Relaxed structures from a DFT study of SiClI adsorbed on Si-terminated Mo3Si(110)

They can include metastable forms and reference structures, such as a clean host or a free molecule. Learned potentials proposed many of the starting structures, and made any amorphous part.

A slab (ClIMo48Si25), relaxed in rev-vdW-DF2 with the first 32 atoms held:
75
Lattice="11.9807 0 0 -3.9936 11.2955 0 0 0 22.5" pbc="T T F"
Si 5.99 0 6
Si 9.984 1.412 6
Si 1.997 2.824 6
Si 5.99 4.236 6
Si -1.997 5.648 6
Si 1.997 7.06 6
Si 5.99 8.472 6
Si -1.997 9.884 6
Mo 0.499 0.706 6.865
Mo 3.494 0.706 6.865
Mo -0.499 3.53 6.865
Mo 8.486 3.53 6.865
Mo 4.493 6.354 6.865
Mo 7.488 6.354 6.865
Mo 0.499 9.178 6.865
Mo 3.494 9.178 6.865
Mo 7.987 0.706 7.729
Mo 5.99 2.118 7.729
Mo 3.994 3.53 7.729
Mo 1.997 4.942 7.729
Mo 0 6.354 7.729
Mo -1.997 7.766 7.729
Mo 7.987 9.178 7.729
Mo 5.99 10.589 7.729
Mo 1.498 2.118 8.594
Mo 10.483 2.118 8.594
Mo 6.489 4.942 8.594
Mo 9.485 4.942 8.594
Mo 2.496 7.766 8.594
Mo 5.491 7.766 8.594
Mo -1.498 10.589 8.594
Mo 1.498 10.589 8.594
Si 0.005 0.016 9.437
Si 3.987 1.397 9.438
Si 8.005 2.828 9.442
Si -0.006 4.228 9.432
Si 4 5.661 9.429
Si 7.982 7.05 9.435
Si 0.005 8.489 9.441
Si 3.998 9.891 9.447
Mo 6.562 0.775 10.314
Mo 5.431 3.442 10.313
Mo 2.56 3.619 10.318
Mo 1.438 6.273 10.319
Mo -1.435 6.443 10.318
Mo -2.575 9.117 10.322
Mo 6.535 9.262 10.295
Mo 9.454 0.618 10.368
Mo 0.015 2.134 11.141
Mo 10 3.558 11.149
Mo 5.982 6.345 11.146
Mo 2.007 0.721 11.164
Mo 7.988 4.946 11.153
Mo 3.991 7.767 11.159
Mo 1.994 9.177 11.167
Mo -0.003 10.588 11.165
Mo 4.451 2.066 12.115
Mo 7.528 2.206 12.077
Mo 0.453 4.881 12.108
Mo 3.539 5.009 12.098
Mo 8.435 7.683 12.085
Mo -0.461 7.838 12.11
Mo 4.393 10.43 12.194
Mo 7.568 10.677 12.182
Si 6.076 8.518 12.649
Si 6.025 0.089 12.681
Si 9.922 1.452 12.718
Si 2.037 2.888 12.691
Si 5.946 4.178 12.684
Si -1.952 5.719 12.691
Si 1.947 6.998 12.688
Si -2.049 9.825 12.707
Si 6.767 11.249 14.418
I 4.496 10.254 15.168
Cl 11.518 0.883 16.124

A slab (ClIMo48Si25), relaxed in rev-vdW-DF2 with the first 32 atoms held:
75
Lattice="11.9807 0 0 -3.9936 11.2955 0 0 0 22.5" pbc="T T F"
Si 5.99 0 6
Si 9.984 1.412 6
Si 1.997 2.824 6
Si 5.99 4.236 6
Si -1.997 5.648 6
Si 1.997 7.06 6
Si 5.99 8.472 6
Si -1.997 9.884 6
Mo 0.499 0.706 6.865
Mo 3.494 0.706 6.865
Mo -0.499 3.53 6.865
Mo 8.486 3.53 6.865
Mo 4.493 6.354 6.865
Mo 7.488 6.354 6.865
Mo 0.499 9.178 6.865
Mo 3.494 9.178 6.865
Mo 7.987 0.706 7.729
Mo 5.99 2.118 7.729
Mo 3.994 3.53 7.729
Mo 1.997 4.942 7.729
Mo 0 6.354 7.729
Mo -1.997 7.766 7.729
Mo 7.987 9.178 7.729
Mo 5.99 10.589 7.729
Mo 1.498 2.118 8.594
Mo 10.483 2.118 8.594
Mo 6.489 4.942 8.594
Mo 9.485 4.942 8.594
Mo 2.496 7.766 8.594
Mo 5.491 7.766 8.594
Mo -1.498 10.589 8.594
Mo 1.498 10.589 8.594
Si 0.012 0.006 9.438
Si 3.985 1.4 9.432
Si 7.989 2.833 9.428
Si -0.014 4.232 9.436
Si 3.998 5.662 9.439
Si 7.991 7.05 9.446
Si -0.003 8.475 9.43
Si 3.988 9.865 9.44
Mo 9.423 0.615 10.313
Mo 6.551 0.789 10.316
Mo 5.43 3.445 10.318
Mo 2.553 3.623 10.32
Mo 1.427 6.288 10.317
Mo -2.544 9.086 10.323
Mo 6.572 9.242 10.322
Mo -1.452 6.448 10.351
Mo 2.005 0.713 11.15
Mo 9.971 3.498 11.133
Mo 0.002 2.113 11.152
Mo 7.969 4.93 11.155
Mo 5.984 6.347 11.164
Mo 3.991 7.763 11.161
Mo 1.999 9.179 11.162
Mo 0.003 10.592 11.155
Mo 4.444 2.051 12.102
Mo 7.531 2.177 12.105
Mo 0.457 4.847 12.064
Mo 3.533 5.009 12.119
Mo 4.454 10.533 12.112
Mo 7.553 10.673 12.087
Mo 8.394 7.654 12.194
Mo -0.402 7.931 12.2
Si 6.037 0.064 12.686
Si 9.942 1.342 12.685
Si 2.043 2.884 12.692
Si 5.937 4.169 12.692
Si 9.998 5.592 12.672
Si 1.955 6.994 12.702
Si 6.023 8.551 12.684
Si -2.052 9.842 12.685
Si -1.081 6.989 14.368
I 8.444 7.506 15.149
Cl -0.151 6.19 16.056

A slab (ClIMo48Si25), relaxed in rev-vdW-DF2 with the first 32 atoms held:
75
Lattice="11.9807 0 0 -3.9936 11.2955 0 0 0 22.5" pbc="T T F"
Si 5.99 0 6
Si 9.984 1.412 6
Si 1.997 2.824 6
Si 5.99 4.236 6
Si -1.997 5.648 6
Si 1.997 7.06 6
Si 5.99 8.472 6
Si -1.997 9.884 6
Mo 0.499 0.706 6.865
Mo 3.494 0.706 6.865
Mo -0.499 3.53 6.865
Mo 8.486 3.53 6.865
Mo 4.493 6.354 6.865
Mo 7.488 6.354 6.865
Mo 0.499 9.178 6.865
Mo 3.494 9.178 6.865
Mo 7.987 0.706 7.729
Mo 5.99 2.118 7.729
Mo 3.994 3.53 7.729
Mo 1.997 4.942 7.729
Mo 0 6.354 7.729
Mo -1.997 7.766 7.729
Mo 7.987 9.178 7.729
Mo 5.99 10.589 7.729
Mo 1.498 2.118 8.594
Mo 10.483 2.118 8.594
Mo 6.489 4.942 8.594
Mo 9.485 4.942 8.594
Mo 2.496 7.766 8.594
Mo 5.491 7.766 8.594
Mo -1.498 10.589 8.594
Mo 1.498 10.589 8.594
Si 11.977 0.001 9.446
Si 3.982 1.396 9.437
Si 7.995 2.841 9.438
Si 0.003 4.234 9.447
Si 3.994 5.643 9.435
Si 7.98 7.052 9.431
Si 0.009 8.478 9.434
Si 3.991 9.882 9.429
Mo 9.418 0.634 10.32
Mo 6.555 0.794 10.307
Mo 5.419 3.45 10.305
Mo 2.557 3.603 10.321
Mo -1.441 6.44 10.313
Mo -2.554 9.09 10.313
Mo 1.472 6.281 10.365
Mo 6.524 9.249 10.366
Mo 5.988 6.327 11.11
Mo 3.995 7.766 11.116
Mo 2.001 9.212 11.112
Mo 1.991 0.705 11.159
Mo -0.001 2.116 11.16
Mo 9.983 3.528 11.159
Mo 7.994 4.942 11.154
Mo -0.011 10.588 11.152
Mo 4.443 2.048 12.088
Mo 7.529 2.179 12.106
Mo 0.435 4.845 12.081
Mo 8.455 7.693 12.101
Mo -0.47 7.833 12.1
Mo 4.428 10.528 12.113
Mo 7.548 10.681 12.086
Mo 3.579 5.028 12.156
Si 6.01 0.08 12.666
Si 9.931 1.343 12.7
Si 2.051 2.899 12.697
Si 5.968 4.156 12.663
Si -1.948 5.709 12.69
Si -2.047 9.818 12.691
Si 1.892 7.038 12.766
Si 6.094 8.479 12.768
Si 3.943 7.901 13.69
Cl 3.661 9.583 14.989
I 4.2 5.695 15.083

A slab (ClIMo48Si25), relaxed in rev-vdW-DF2 with the first 32 atoms held:
75
Lattice="11.9807 0 0 -3.9936 11.2955 0 0 0 22.5" pbc="T T F"
Si 5.99 0 6
Si 9.984 1.412 6
Si 1.997 2.824 6
Si 5.99 4.236 6
Si -1.997 5.648 6
Si 1.997 7.06 6
Si 5.99 8.472 6
Si -1.997 9.884 6
Mo 0.499 0.706 6.865
Mo 3.494 0.706 6.865
Mo -0.499 3.53 6.865
Mo 8.486 3.53 6.865
Mo 4.493 6.354 6.865
Mo 7.488 6.354 6.865
Mo 0.499 9.178 6.865
Mo 3.494 9.178 6.865
Mo 7.987 0.706 7.729
Mo 5.99 2.118 7.729
Mo 3.994 3.53 7.729
Mo 1.997 4.942 7.729
Mo 0 6.354 7.729
Mo -1.997 7.766 7.729
Mo 7.987 9.178 7.729
Mo 5.99 10.589 7.729
Mo 1.498 2.118 8.594
Mo 10.483 2.118 8.594
Mo 6.489 4.942 8.594
Mo 9.485 4.942 8.594
Mo 2.496 7.766 8.594
Mo 5.491 7.766 8.594
Mo -1.498 10.589 8.594
Mo 1.498 10.589 8.594
Si 0.015 0.012 9.443
Si 3.982 1.405 9.431
Si -0.007 4.223 9.449
Si 4 5.662 9.44
Si 7.976 7.043 9.445
Si -0.001 8.477 9.437
Si 3.994 9.875 9.428
Si 7.985 2.82 9.451
Mo 9.437 0.619 10.317
Mo 5.428 3.452 10.314
Mo 2.553 3.617 10.313
Mo 1.425 6.289 10.327
Mo -1.448 6.42 10.287
Mo -2.539 9.077 10.318
Mo 6.553 9.261 10.313
Mo 6.531 0.763 10.375
Mo 3.993 7.765 11.14
Mo 2.002 9.161 11.091
Mo -0.003 10.592 11.107
Mo 1.996 0.715 11.158
Mo -0.002 2.126 11.168
Mo 9.974 3.523 11.171
Mo 7.983 4.931 11.171
Mo 5.992 6.352 11.166
Mo 4.456 2.06 12.089
Mo 7.537 2.186 12.105
Mo 0.474 4.923 12.103
Mo 3.529 5.014 12.099
Mo 8.453 7.701 12.102
Mo -0.375 7.933 12.143
Mo 4.452 10.528 12.088
Mo 7.528 10.651 12.116
Si 9.94 1.343 12.7
Si 2.045 2.898 12.688
Si 5.936 4.173 12.694
Si -1.923 5.744 12.673
Si 6.036 8.534 12.683
Si -2.052 9.832 12.683
Si 6.013 0.003 12.809
Si 1.997 7.042 12.791
Si 0.633 9.557 13.788
I 2.537 8.048 15.303
Cl -0.367 10.488 15.438

A slab (ClIMo48Si25), relaxed in rev-vdW-DF2 with the first 32 atoms held:
75
Lattice="11.9807 0 0 -3.9936 11.2955 0 0 0 22.5" pbc="T T F"
Si 5.99 0 6
Si 9.984 1.412 6
Si 1.997 2.824 6
Si 5.99 4.236 6
Si -1.997 5.648 6
Si 1.997 7.06 6
Si 5.99 8.472 6
Si -1.997 9.884 6
Mo 0.499 0.706 6.865
Mo 3.494 0.706 6.865
Mo -0.499 3.53 6.865
Mo 8.486 3.53 6.865
Mo 4.493 6.354 6.865
Mo 7.488 6.354 6.865
Mo 0.499 9.178 6.865
Mo 3.494 9.178 6.865
Mo 7.987 0.706 7.729
Mo 5.99 2.118 7.729
Mo 3.994 3.53 7.729
Mo 1.997 4.942 7.729
Mo 0 6.354 7.729
Mo -1.997 7.766 7.729
Mo 7.987 9.178 7.729
Mo 5.99 10.589 7.729
Mo 1.498 2.118 8.594
Mo 10.483 2.118 8.594
Mo 6.489 4.942 8.594
Mo 9.485 4.942 8.594
Mo 2.496 7.766 8.594
Mo 5.491 7.766 8.594
Mo -1.498 10.589 8.594
Mo 1.498 10.589 8.594
Si 0.011 0.005 9.438
Si 3.986 1.402 9.429
Si 7.989 2.833 9.428
Si -0.014 4.231 9.436
Si 3.999 5.662 9.44
Si 7.989 7.05 9.445
Si -0.003 8.475 9.43
Si 3.987 9.865 9.441
Mo 9.423 0.615 10.313
Mo 6.55 0.789 10.316
Mo 5.43 3.446 10.318
Mo 2.554 3.623 10.319
Mo 1.425 6.289 10.317
Mo -2.547 9.084 10.328
Mo 6.571 9.243 10.323
Mo -1.454 6.448 10.354
Mo 2.006 0.718 11.145
Mo 9.971 3.493 11.131
Mo 0.003 2.112 11.153
Mo 7.97 4.93 11.154
Mo 5.986 6.349 11.168
Mo 3.989 7.762 11.161
Mo 1.996 9.176 11.165
Mo 0.005 10.594 11.151
Mo 4.446 2.053 12.102
Mo 7.531 2.178 12.105
Mo 0.462 4.851 12.067
Mo 3.533 5.01 12.117
Mo 4.452 10.531 12.111
Mo 7.551 10.668 12.095
Mo 8.404 7.663 12.193
Mo -0.419 7.934 12.202
Si 6.036 0.064 12.686
Si 9.941 1.34 12.685
Si 2.046 2.884 12.689
Si 5.938 4.169 12.691
Si 10 5.568 12.672
Si 1.947 6.993 12.706
Si 6.021 8.55 12.686
Si -2.044 9.864 12.679
Si -1.311 7.094 14.338
Cl 8.58 7.614 14.864
I -0.381 6.209 16.462
